Y4P2Se3 (P-43m)

The formula and the starting structure were drawn at random, so another structure may well be more stable.

Method
The geometry is from PBE (GPAW, 500 eV cutoff) under symmetry constraints. Single-point runs followed with the hybrid HSE06 (VASP) and r2SCAN (VASP). Values from the machine-learned potential PET-MAD-S 1.6 follow a separate relaxation.

Computing times, on virtual CPUs of a shared server
Method | k-points | One run
PBE (GPAW) | 4×4×4 | 3.2 min on 2 CPUs
r2SCAN (VASP) | 4×4×4 | not given
HSE06 (VASP) | 2×2×2 | not given
PET-MAD-S 1.6 | n/a | under 1 s on 1 CPU
One run is the wall time to compute the 9-atom cell from scratch, at fixed geometry with those k-points, plus any analysis of its bands, orbitals and charges, which differs between methods.

The formation energy's elemental references include orthorhombic P.

Structure
The crystal is cubic (P-43m). Its primitive cell in POSCAR format:
Y4P2Se3
1.0
6.6135 0 0
0 6.6135 0
0 0 6.6135
P Se Y
2 3 4
Direct
0 0 0
0.5 0.5 0.5
0.5 0 0
0 0.5 0
0 0 0.5
0.7677 0.7677 0.2323
0.2323 0.2323 0.2323
0.7677 0.2323 0.7677
0.2323 0.7677 0.7677

Y has 2 P at 2.66 to 3.07 and 3 Se at 2.80 Å.

Stability
At 0 K, PBE finds no imaginary vibration at the zone centre, though PET-MAD-S 1.6 finds a vibration that is very soft or unstable.

Properties
Property | Method and value
Band gap (eV) | PBE gives 0.33, HSE06 gives 0.86, r2SCAN gives 0.49
Formation energy (eV/atom) | PBE gives −1.227, PET-MAD-S 1.6 gives −1.468
Volume per atom (Å³) | PBE gives 32.14, PET-MAD-S 1.6 gives 32.01
Bulk modulus (GPa) | PBE gives 41, PET-MAD-S 1.6 gives 48
Harmonic-mean electron mass (m_e) | PBE gives 0.206
Harmonic-mean hole mass (m_e) | PBE gives 0.21
Shear modulus (GPa) | PBE gives 7, PET-MAD-S 1.6 gives 6
Debye temperature from elasticity (K) | PBE gives 141, PET-MAD-S 1.6 gives 134

In PBE the valence edge is mainly P p and Y d; the conduction edge is mainly Y d. In Quantum ESPRESSO, PBE gives a band gap of 0.00 eV.